Relaxed structures from a DFT study of interstitial N at the perfect 60° dislocation in Si (Fd-3m)

They can include metastable forms and reference structures, such as a clean host or a free molecule. Learned potentials proposed many of the starting structures, and made any amorphous part.

The defect in the dipole's cell (NSi576, charge +1), relaxed in r2SCAN:
577
Lattice="18.2425 -18.9558 -1.0481 21.6862 18.9558 0.6063 0 0 15.3992" pbc="T T T"
Si 23.813 -0.363 -0.203
Si 25.893 0.623 -0.157
Si 17.628 -2.759 -0.063
Si 19.824 -16.196 0.006
Si 22.11 -15.394 0.019
Si 20.064 -6.706 0.045
Si 22.278 -5.897 0.044
Si 15.479 -3.6 0.005
Si 22.131 -3.53 -0.042
Si 24.345 -2.689 -0.019
Si 15.471 -15.43 0.056
Si 15.634 -13.08 0.128
Si 22.277 -13.023 0.068
Si 24.55 -12.257 0.109
Si 17.843 -12.245 0.083
Si 17.895 -9.884 0.101
Si 24.603 -9.857 0.106
Si 20.109 -9.071 0.078
Si 13.501 -6.841 0.142
Si 26.864 -6.618 0.122
Si 15.643 -5.953 0.084
Si 11.303 -3.187 0.139
Si 13.538 -9.16 0.171
Si 26.857 -9.053 0.164
Si 29.131 -5.779 0.208
Si 29.181 -3.342 0.196
Si 11.338 -9.895 0.337
Si 10.894 -0.939 0.328
Si 31.597 -2.654 0.379
Si 9.133 -6.154 0.476
Si 38.807 -0.421 0.51
Si 32.289 -0.348 0.499
Si 34.549 0.391 0.534
Si 6.919 -6.797 0.595
Si 9.149 -3.866 0.583
Si 34.932 2.732 0.72
Si 5 -2.748 0.753
Si 30.778 3.819 0.906
Si 33.019 6.753 0.877
Si 5.441 -0.411 0.966
Si 7.715 0.31 1.036
Si 1.156 0.415 0.97
Si 30.803 6.109 0.996
Si 8.398 2.622 1.132
Si 28.601 9.85 1.129
Si 29.08 0.806 1.3
Si 28.643 3.075 1.311
Si 10.837 3.293 1.34
Si 10.838 5.749 1.295
Si 26.447 6.773 1.304
Si 13.091 9.061 1.317
Si 26.409 9.102 1.287
Si 24.311 13.066 1.345
Si 17.668 5.916 1.431
Si 24.268 5.992 1.408
Si 13.091 6.636 1.359
Si 19.877 6.718 1.43
Si 19.835 9.08 1.399
Si 15.347 9.86 1.374
Si 22.044 9.89 1.374
Si 22.101 12.246 1.393
Si 15.404 12.253 1.375
Si 17.675 13.021 1.413
Si 24.468 15.418 1.416
Si 15.612 2.726 1.493
Si 17.817 3.551 1.513
Si 24.382 3.661 1.532
Si 17.85 15.388 1.465
Si 20.132 16.193 1.473
Si 22.266 2.764 1.551
Si 13.971 -0.459 1.673
Si 20.531 -0.405 1.719
Si 16.107 0.389 1.661
Si 22.703 0.426 1.725
Si 27.136 -0.304 1.754
Si 18.754 -15.395 1.94
Si 18.765 -3.562 1.875
Si 25.544 -3.493 1.943
Si 14.378 -2.81 1.924
Si 20.95 -2.749 1.863
Si 16.515 -16.234 1.963
Si 18.928 -13.035 1.998
Si 21.168 -12.231 1.994
Si 21.222 -9.863 2.003
Si 16.799 -9.096 2.033
Si 23.46 -9.071 2.02
Si 16.745 -6.742 2.008
Si 23.424 -6.691 1.983
Si 18.93 -5.922 1.963
Si 25.658 -5.876 2.022
Si 12.368 -3.914 2.044
Si 27.785 -2.618 1.997
Si 14.578 -12.264 2.065
Si 14.615 -9.927 2.092
Si 27.976 -9.909 2.11
Si 12.439 -6.196 2.12
Si 30.251 -6.631 2.154
Si 10.238 -9.172 2.3
Si 32.539 -5.89 2.254
Si 32.682 -3.506 2.307
Si 31.225 0.686 2.327
Si 10.234 -6.871 2.363
Si 35.019 -2.766 2.358
Si 5.874 -5.972 2.544
Si 8.133 -2.957 2.543
Si 35.536 -0.437 2.455
Si 37.794 0.383 2.459
Si 5.947 -3.643 2.643
Si 33.958 3.61 2.674
Si 10.848 -0.905 2.773
Si 31.754 2.932 2.772
Si 34.058 5.94 2.774
Si 2.199 -0.396 2.897
Si 4.485 0.407 2.935
Si 8.571 -0.673 2.955
Si 4.952 2.747 2.993
Si 29.714 6.818 2.969
Si 29.699 9.122 3.03
Si 7.298 3.471 3.058
Si 7.418 5.864 3.091
Si 27.554 6.018 3.219
Si 9.706 6.608 3.195
Si 11.97 9.897 3.228
Si 25.318 9.918 3.208
Si 25.356 12.248 3.248
Si 12.142 2.625 3.32
Si 27.646 3.687 3.341
Si 14.279 5.878 3.305
Si 16.513 6.694 3.342
Si 23.17 6.763 3.329
Si 16.483 9.072 3.309
Si 23.13 9.108 3.297
Si 18.72 9.865 3.324
Si 18.781 12.231 3.335
Si 21.019 13.039 3.327
Si 25.54 2.807 3.411
Si 14.386 3.495 3.382
Si 20.994 5.928 3.361
Si 21.201 15.397 3.388
Si 23.446 16.221 3.369
Si 12.685 0.305 3.5
Si 18.97 2.752 3.463
Si 21.144 3.57 3.454
Si 17.216 -0.423 3.626
Si 19.377 0.407 3.617
Si 23.896 -0.39 3.676
Si 26.053 0.489 3.679
Si 15.493 -3.602 3.849
Si 22.109 -3.55 3.813
Si 17.639 -2.765 3.792
Si 24.323 -2.734 3.838
Si 19.818 -16.193 3.858
Si 15.47 -15.43 3.901
Si 22.102 -15.39 3.869
Si 22.27 -13.024 3.918
Si 17.842 -12.25 3.934
Si 20.103 -9.081 3.928
Si 20.053 -6.716 3.895
Si 15.646 -5.957 3.939
Si 22.266 -5.917 3.896
Si 11.227 -3.005 3.854
Si 15.632 -13.077 3.971
Si 24.544 -12.26 3.957
Si 17.891 -9.889 3.952
Si 24.593 -9.866 3.955
Si 26.85 -9.067 4.016
Si 13.518 -6.876 4.046
Si 26.843 -6.642 3.971
Si 29.096 -5.758 4.034
Si 29.086 -3.304 3.988
Si 13.547 -9.186 4.051
Si 11.341 -9.909 4.193
Si 31.524 -2.652 4.199
Si 32.11 -0.329 4.247
Si 9.143 -6.103 4.316
Si 34.438 0.404 4.341
Si 6.929 -6.763 4.44
Si 9.142 -3.804 4.409
Si 38.824 -0.428 4.372
Si 5.027 -2.752 4.617
Si 34.931 2.732 4.564
Si 33.016 6.739 4.734
Si 1.147 0.419 4.819
Si 30.796 3.783 4.772
Si 5.544 -0.424 4.856
Si 30.801 6.08 4.858
Si 7.886 0.288 4.973
Si 8.431 2.628 4.992
Si 28.603 9.884 4.978
Si 10.843 5.753 5.149
Si 26.426 6.843 5.108
Si 26.4 9.156 5.114
Si 10.851 3.301 5.199
Si 24.288 5.955 5.231
Si 13.094 6.636 5.212
Si 13.092 9.059 5.172
Si 19.834 9.08 5.249
Si 15.348 9.857 5.228
Si 22.041 9.904 5.222
Si 15.407 12.246 5.231
Si 22.102 12.256 5.244
Si 24.32 13.057 5.201
Si 15.596 2.725 5.341
Si 28.711 2.973 5.31
Si 24.433 3.599 5.32
Si 17.662 5.912 5.281
Si 19.872 6.716 5.278
Si 17.678 13.015 5.266
Si 17.859 15.379 5.321
Si 24.487 15.414 5.276
Si 20.136 16.188 5.326
Si 22.287 2.76 5.378
Si 17.806 3.545 5.363
Si 13.837 -0.505 5.494
Si 16 0.377 5.492
Si 22.694 0.417 5.543
Si 20.535 -0.412 5.553
Si 18.761 -3.57 5.732
Si 20.943 -2.757 5.718
Si 27.239 -0.318 5.662
Si 16.504 -16.231 5.815
Si 18.749 -15.4 5.796
Si 21.164 -12.237 5.848
Si 23.418 -6.699 5.837
Si 18.933 -5.928 5.818
Si 12.298 -3.744 5.808
Si 25.54 -3.502 5.798
Si 14.383 -2.812 5.762
Si 18.923 -13.039 5.852
Si 14.594 -12.277 5.921
Si 21.217 -9.868 5.856
Si 16.803 -9.096 5.886
Si 23.456 -9.079 5.873
Si 16.75 -6.741 5.861
Si 12.393 -6.069 5.936
Si 25.653 -5.884 5.876
Si 27.788 -2.635 5.864
Si 14.631 -9.952 5.953
Si 27.975 -9.909 5.962
Si 30.235 -6.607 5.989
Si 10.243 -9.15 6.141
Si 32.528 -5.878 6.093
Si 32.655 -3.492 6.13
Si 10.227 -6.847 6.203
Si 35.001 -2.76 6.192
Si 31.376 0.646 6.233
Si 35.486 -0.425 6.259
Si 37.767 0.386 6.291
Si 5.89 -5.964 6.404
Si 8.193 -2.956 6.419
Si 29.093 0.875 6.385
Si 5.991 -3.633 6.51
Si 33.999 3.62 6.533
Si 31.814 2.93 6.631
Si 34.073 5.946 6.628
Si 2.183 -0.395 6.728
Si 4.449 0.417 6.745
Si 4.951 2.751 6.834
Si 29.707 6.845 6.809
Si 8.773 -0.73 6.914
Si 7.298 3.484 6.899
Si 7.417 5.872 6.937
Si 29.704 9.144 6.872
Si 27.5 6.173 7.042
Si 9.706 6.612 7.046
Si 27.563 3.893 7.112
Si 23.177 6.764 7.142
Si 23.136 9.109 7.132
Si 11.964 9.912 7.072
Si 25.331 9.904 7.074
Si 25.371 12.242 7.108
Si 12.143 2.593 7.18
Si 25.546 2.807 7.242
Si 14.381 3.483 7.237
Si 14.277 5.868 7.158
Si 21.001 5.926 7.203
Si 16.51 6.687 7.194
Si 16.482 9.066 7.159
Si 18.719 9.86 7.174
Si 18.782 12.226 7.186
Si 21.018 13.035 7.18
Si 21.199 15.392 7.238
Si 23.436 16.221 7.211
Si 18.977 2.752 7.304
Si 21.158 3.567 7.285
Si 17.204 -0.421 7.44
Si 12.749 0.278 7.424
Si 19.374 0.404 7.441
Si 23.808 -0.398 7.504
Si 25.945 0.452 7.481
Si 17.63 -2.76 7.639
Si 19.825 -16.199 7.708
Si 22.11 -15.398 7.721
Si 22.263 -5.919 7.75
Si 15.481 -3.599 7.707
Si 22.106 -3.554 7.666
Si 24.314 -2.731 7.686
Si 15.472 -15.434 7.769
Si 15.631 -13.084 7.834
Si 22.274 -13.028 7.77
Si 24.548 -12.263 7.811
Si 17.839 -12.25 7.788
Si 17.889 -9.89 7.806
Si 24.596 -9.867 7.809
Si 20.101 -9.082 7.782
Si 13.504 -6.838 7.843
Si 20.051 -6.719 7.751
Si 26.847 -6.637 7.824
Si 15.645 -5.953 7.787
Si 29.101 -3.293 7.849
Si 11.304 -3.186 7.84
Si 13.542 -9.156 7.872
Si 26.852 -9.065 7.868
Si 29.101 -5.751 7.891
Si 11.342 -9.888 8.038
Si 10.894 -0.938 8.029
Si 31.551 -2.645 8.051
Si 32.24 -0.343 8.143
Si 9.134 -6.15 8.18
Si 38.812 -0.423 8.213
Si 34.511 0.392 8.218
Si 6.92 -6.792 8.301
Si 9.15 -3.863 8.285
Si 34.935 2.727 8.432
Si 5.001 -2.748 8.453
Si 30.79 3.834 8.586
Si 33.021 6.762 8.576
Si 5.443 -0.411 8.667
Si 7.716 0.31 8.737
Si 1.16 0.412 8.672
Si 30.806 6.119 8.694
Si 29.045 0.913 8.831
Si 8.398 2.623 8.832
Si 28.601 9.856 8.837
Si 28.632 3.159 9.015
Si 10.836 3.293 9.041
Si 10.837 5.749 8.996
Si 26.427 6.814 9.016
Si 13.09 9.061 9.012
Si 26.4 9.133 9
Si 24.313 13.062 9.045
Si 24.404 3.659 9.109
Si 17.669 5.915 9.129
Si 24.264 5.992 9.065
Si 13.09 6.636 9.057
Si 19.878 6.716 9.123
Si 19.836 9.078 9.097
Si 15.346 9.859 9.073
Si 22.045 9.889 9.069
Si 22.103 12.245 9.091
Si 15.404 12.251 9.071
Si 17.676 13.019 9.11
Si 24.471 15.415 9.116
Si 15.611 2.724 9.192
Si 22.279 2.764 9.226
Si 17.816 3.55 9.208
Si 17.853 15.385 9.159
Si 20.134 16.191 9.172
Si 13.97 -0.46 9.373
Si 20.507 -0.409 9.41
Si 27.182 -0.289 9.419
Si 16.106 0.388 9.36
Si 22.671 0.423 9.397
Si 18.759 -15.395 9.644
Si 18.763 -3.565 9.583
Si 25.552 -3.481 9.646
Si 14.377 -2.811 9.626
Si 20.949 -2.749 9.572
Si 16.522 -16.235 9.667
Si 18.931 -13.035 9.7
Si 21.17 -12.23 9.696
Si 21.224 -9.861 9.706
Si 16.794 -9.1 9.737
Si 23.462 -9.068 9.723
Si 16.742 -6.746 9.713
Si 23.428 -6.686 9.687
Si 18.928 -5.925 9.67
Si 25.662 -5.867 9.726
Si 12.367 -3.915 9.745
Si 27.794 -2.6 9.719
Si 14.567 -12.27 9.768
Si 14.608 -9.934 9.795
Si 27.976 -9.907 9.814
Si 30.247 -6.623 9.83
Si 12.438 -6.198 9.821
Si 32.536 -5.886 9.942
Si 10.236 -9.174 10.001
Si 32.674 -3.502 9.973
Si 35.013 -2.766 10.042
Si 31.165 0.683 9.953
Si 10.233 -6.872 10.066
Si 35.52 -0.436 10.132
Si 5.872 -5.969 10.249
Si 8.132 -2.956 10.245
Si 37.785 0.383 10.153
Si 5.946 -3.641 10.346
Si 33.931 3.602 10.376
Si 10.848 -0.905 10.475
Si 31.723 2.899 10.453
Si 34.043 5.928 10.473
Si 2.201 -0.398 10.598
Si 4.487 0.407 10.636
Si 8.571 -0.672 10.657
Si 4.954 2.747 10.694
Si 29.71 6.813 10.67
Si 29.7 9.119 10.736
Si 7.299 3.471 10.76
Si 7.419 5.865 10.794
Si 27.541 6.052 10.931
Si 9.707 6.609 10.899
Si 11.969 9.902 10.918
Si 25.313 9.926 10.924
Si 12.143 2.625 11.02
Si 25.486 2.926 11.043
Si 27.634 3.725 11.041
Si 14.281 5.878 11.003
Si 16.515 6.693 11.042
Si 23.171 6.751 11.007
Si 16.484 9.072 11.007
Si 23.131 9.1 10.988
Si 18.722 9.862 11.022
Si 18.782 12.229 11.033
Si 25.353 12.254 10.957
Si 21.021 13.034 11.027
Si 14.388 3.495 11.081
Si 21.149 3.571 11.134
Si 20.992 5.928 11.056
Si 21.202 15.393 11.087
Si 23.446 16.219 11.069
Si 12.686 0.305 11.201
Si 25.934 0.639 11.179
Si 18.972 2.751 11.154
Si 17.209 -0.428 11.327
Si 23.847 -0.364 11.349
Si 19.369 0.405 11.315
Si 22.139 -3.524 11.523
Si 17.632 -2.771 11.495
Si 24.362 -2.686 11.545
Si 19.824 -16.193 11.558
Si 15.465 -15.431 11.598
Si 22.106 -15.387 11.57
Si 22.275 -13.019 11.619
Si 17.843 -12.246 11.633
Si 20.11 -9.07 11.629
Si 20.067 -6.703 11.599
Si 15.631 -5.974 11.641
Si 22.283 -5.893 11.6
Si 15.485 -3.614 11.551
Si 11.225 -3.006 11.554
Si 15.631 -13.077 11.669
Si 24.547 -12.252 11.659
Si 17.896 -9.884 11.653
Si 24.6 -9.855 11.657
Si 26.854 -9.054 11.72
Si 13.501 -6.903 11.747
Si 26.857 -6.621 11.673
Si 29.116 -5.775 11.727
Si 29.149 -3.336 11.671
Si 13.515 -9.222 11.751
Si 11.301 -9.968 11.891
Si 31.55 -2.662 11.882
Si 32.084 -0.326 11.888
Si 9.141 -6.104 12.017
Si 34.424 0.4 12.02
Si 6.928 -6.764 12.142
Si 9.14 -3.805 12.11
Si 38.818 -0.429 12.065
Si 5.025 -2.75 12.319
Si 34.92 2.728 12.257
Si 32.951 6.659 12.431
Si 1.144 0.42 12.516
Si 30.631 3.597 12.455
Si 5.544 -0.423 12.557
Si 30.719 5.947 12.552
Si 7.886 0.289 12.674
Si 8.432 2.628 12.693
Si 28.601 9.882 12.68
Si 10.845 5.753 12.849
Si 26.423 6.84 12.831
Si 26.399 9.154 12.827
Si 10.853 3.301 12.899
Si 24.273 5.979 12.93
Si 13.096 6.638 12.909
Si 13.093 9.062 12.865
Si 19.834 9.078 12.949
Si 15.349 9.859 12.924
Si 22.044 9.889 12.923
Si 22.103 12.247 12.944
Si 15.406 12.25 12.923
Si 24.317 13.06 12.907
Si 28.502 2.624 13.021
Si 15.6 2.725 13.04
Si 24.403 3.635 13.013
Si 17.664 5.911 12.981
Si 19.875 6.714 12.979
Si 17.677 13.015 12.962
Si 17.853 15.38 13.011
Si 24.484 15.416 12.979
Si 20.132 16.187 13.022
Si 22.269 2.778 13.074
Si 17.813 3.544 13.061
Si 13.837 -0.507 13.195
Si 16.001 0.376 13.195
Si 22.685 0.441 13.239
Si 27.067 0.438 13.223
Si 20.532 -0.404 13.253
Si 18.766 -3.566 13.432
Si 20.948 -2.747 13.417
Si 16.509 -16.228 13.508
Si 18.755 -15.392 13.492
Si 18.934 -13.028 13.549
Si 21.178 -12.216 13.546
Si 23.473 -6.629 13.537
Si 18.934 -5.924 13.516
Si 12.294 -3.751 13.507
Si 25.678 -3.32 13.509
Si 14.378 -2.817 13.462
N 28.293 -0.779 13.539
Si 14.586 -12.281 13.616
Si 21.241 -9.839 13.555
Si 16.799 -9.096 13.583
Si 23.486 -9.031 13.572
Si 16.749 -6.742 13.56
Si 12.387 -6.078 13.635
Si 25.725 -5.767 13.575
Si 28.068 -2.532 13.609
Si 14.626 -9.956 13.651
Si 27.979 -9.906 13.661
Si 30.248 -6.617 13.688
Si 10.234 -9.168 13.838
Si 32.536 -5.877 13.792
Si 32.67 -3.488 13.828
Si 10.222 -6.861 13.9
Si 35.01 -2.76 13.891
Si 35.478 -0.423 13.949
Si 31.519 0.647 13.94
Si 37.764 0.389 13.984
Si 5.888 -5.963 14.103
Si 8.192 -2.955 14.118
Si 5.989 -3.632 14.21
Si 33.973 3.618 14.217
Si 31.772 2.94 14.333
Si 34.062 5.939 14.324
Si 2.179 -0.393 14.426
Si 4.447 0.419 14.444
Si 29.3 0.4 14.361
Si 4.953 2.752 14.534
Si 29.703 6.812 14.502
Si 8.773 -0.73 14.614
Si 7.299 3.485 14.599
Si 7.419 5.874 14.637
Si 29.699 9.119 14.565
Si 27.52 6.086 14.726
Si 9.708 6.614 14.745
Si 27.55 3.782 14.817
Si 23.137 9.102 14.841
Si 11.971 9.907 14.771
Si 25.329 9.904 14.781
Si 25.37 12.243 14.812
Si 12.145 2.593 14.879
Si 14.385 3.484 14.935
Si 14.278 5.87 14.857
Si 21 5.929 14.911
Si 16.511 6.689 14.893
Si 23.179 6.754 14.867
Si 16.481 9.068 14.858
Si 18.718 9.861 14.874
Si 18.779 12.227 14.885
Si 21.016 13.032 14.878
Si 21.194 15.39 14.936
Si 23.431 16.224 14.911
Si 18.979 2.754 15.007
Si 25.443 2.923 15.011
Si 21.158 3.571 14.998
Si 17.21 -0.418 15.143
Si 12.749 0.277 15.124
Si 19.383 0.407 15.15
